Relaxed structures from a DFT study of the gas-phase reaction Hf(MeCp)2(CH3)2 + Si(OH)2(OSiH3)2 → Hf(OSi(OH)(OSiH3)2)(MeCp)(CH3)2 + MeCpH; second reactant: a molecular model of a geminal silanol, surface modeled: silica, MeCpH: 1-methylcyclopentadiene

They can include metastable forms and fragments. Learned potentials proposed many of the starting structures.

A free molecule (8 C, 20 H, 1 Hf, 4 O and 3 Si atoms, singlet), relaxed in ωB97X-D3(BJ):
36
pbc="F F F"
Hf 0.052 -1.093 -0.345
C 1.8 -2.022 -1.369
H 1.631 -3.076 -1.653
H 2.66 -2.002 -0.671
H 2.113 -1.483 -2.281
C -0.125 -2.239 1.559
H 0.834 -2.143 2.105
H -0.919 -1.874 2.234
H -0.303 -3.317 1.396
C -2.94 0.53 0.24
H -2.858 0.152 1.27
H -2.462 1.519 0.192
H -4.011 0.66 0.017
C -2.307 -0.418 -0.743
C -1.576 -0.057 -1.906
H -1.362 0.967 -2.217
C -1.134 -1.246 -2.547
H -0.532 -1.302 -3.453
C -1.594 -2.346 -1.784
H -1.401 -3.398 -1.998
C -2.313 -1.84 -0.672
H -2.785 -2.432 0.112
O 0.692 0.671 0.23
Si 0.781 2.268 0.393
O -0.326 2.949 -0.605
H -0.338 3.909 -0.654
O 0.468 2.683 1.936
Si 0.212 1.739 3.259
H -1.011 0.915 3.076
H 0.031 2.634 4.426
H 1.37 0.838 3.491
O 2.277 2.783 0.007
Si 3.551 1.949 -0.618
H 4.651 2.915 -0.855
H 4.003 0.9 0.331
H 3.169 1.307 -1.903

The products' complex (14 C, 28 H, 1 Hf, 4 O and 3 Si atoms, singlet), relaxed in ωB97X-D3(BJ):
50
pbc="F F F"
Hf -1.19 -1.535 0.429
C 0.264 -3.195 0.086
H 0.904 -3.103 -0.807
H 0.936 -3.249 0.964
H -0.256 -4.168 0.014
C -2.171 -2.15 2.333
H -2.624 -3.154 2.249
H -2.954 -1.465 2.7
H -1.392 -2.205 3.118
C -3.476 1.023 -0.156
H -4.368 1.383 -0.694
H -3.748 0.92 0.906
H -2.696 1.793 -0.241
C -3.011 -0.287 -0.733
C -1.968 -0.461 -1.68
H -1.356 0.346 -2.084
C -1.851 -1.847 -1.972
H -1.13 -2.304 -2.65
C -2.826 -2.534 -1.21
H -2.977 -3.613 -1.19
C -3.538 -1.577 -0.443
H -4.347 -1.788 0.255
C 3.373 -0.876 -0.039
H 3.617 -1.902 -0.358
H 4.251 -0.445 0.463
H 2.557 -0.945 0.699
C 2.947 -0.031 -1.199
C 1.831 -0.423 -2.137
H 2.078 -1.354 -2.679
C 1.717 0.75 -3.073
H 1.007 0.815 -3.899
C 2.655 1.665 -2.74
H 2.834 2.617 -3.246
C 3.422 1.177 -1.579
H 4.242 1.718 -1.103
O -0.079 0.009 0.897
H 0.896 -0.628 -1.59
Si 0.269 1.585 0.847
O 0.104 2.225 -0.643
H 0.772 2.028 -1.316
O 1.773 1.781 1.431
Si 2.936 2.928 1.486
H 2.751 3.777 2.691
H 4.258 2.259 1.563
H 2.891 3.79 0.276
O -0.789 2.405 1.775
Si -1.473 2.12 3.236
H -2.509 1.062 3.123
H -2.109 3.376 3.702
H -0.448 1.683 4.218

The reactants' complex (14 C, 28 H, 1 Hf, 4 O and 3 Si atoms, singlet), relaxed in ωB97X-D3(BJ):
50
pbc="F F F"
Hf -0.794 -1.05 -0.514
C -1.854 -3.021 -0.869
H -2.788 -2.91 -1.449
H -1.214 -3.724 -1.43
H -2.124 -3.516 0.079
C 0.985 -1.947 0.592
H 0.642 -2.995 0.462
H 1.995 -1.926 0.152
H 1.091 -1.813 1.681
C -2.001 -2.185 2.639
H -2.655 -2.982 2.256
H -0.989 -2.6 2.757
H -2.365 -1.902 3.64
C -2.003 -0.995 1.721
C -1.068 0.071 1.732
H -0.211 0.157 2.398
C -1.434 1.007 0.733
H -0.91 1.932 0.498
C -2.612 0.524 0.101
H -3.158 1.019 -0.701
C -2.962 -0.703 0.715
H -3.809 -1.335 0.451
C 1.595 -2.583 -2.67
H 2.466 -2.462 -2.011
H 1.089 -3.522 -2.4
H 1.966 -2.687 -3.702
C 0.665 -1.407 -2.561
C -0.679 -1.362 -3.01
H -1.224 -2.19 -3.459
C -1.196 -0.066 -2.757
H -2.202 0.278 -2.996
C -0.162 0.706 -2.166
H -0.235 1.746 -1.855
C 0.98 -0.121 -2.042
H 1.936 0.171 -1.609
O 3.591 3.054 1.376
H 4.323 2.604 1.806
Si 2.202 2.217 1.179
O 2.597 0.678 0.862
H 1.929 -0.024 0.829
O 1.237 2.284 2.483
Si 0.193 3.329 3.2
H -0.603 4.051 2.176
H 0.95 4.314 4.014
H -0.708 2.546 4.079
O 1.419 2.954 -0.045
Si 1.928 3.888 -1.303
H 3.011 3.203 -2.052
H 2.409 5.203 -0.813
H 0.76 4.091 -2.195
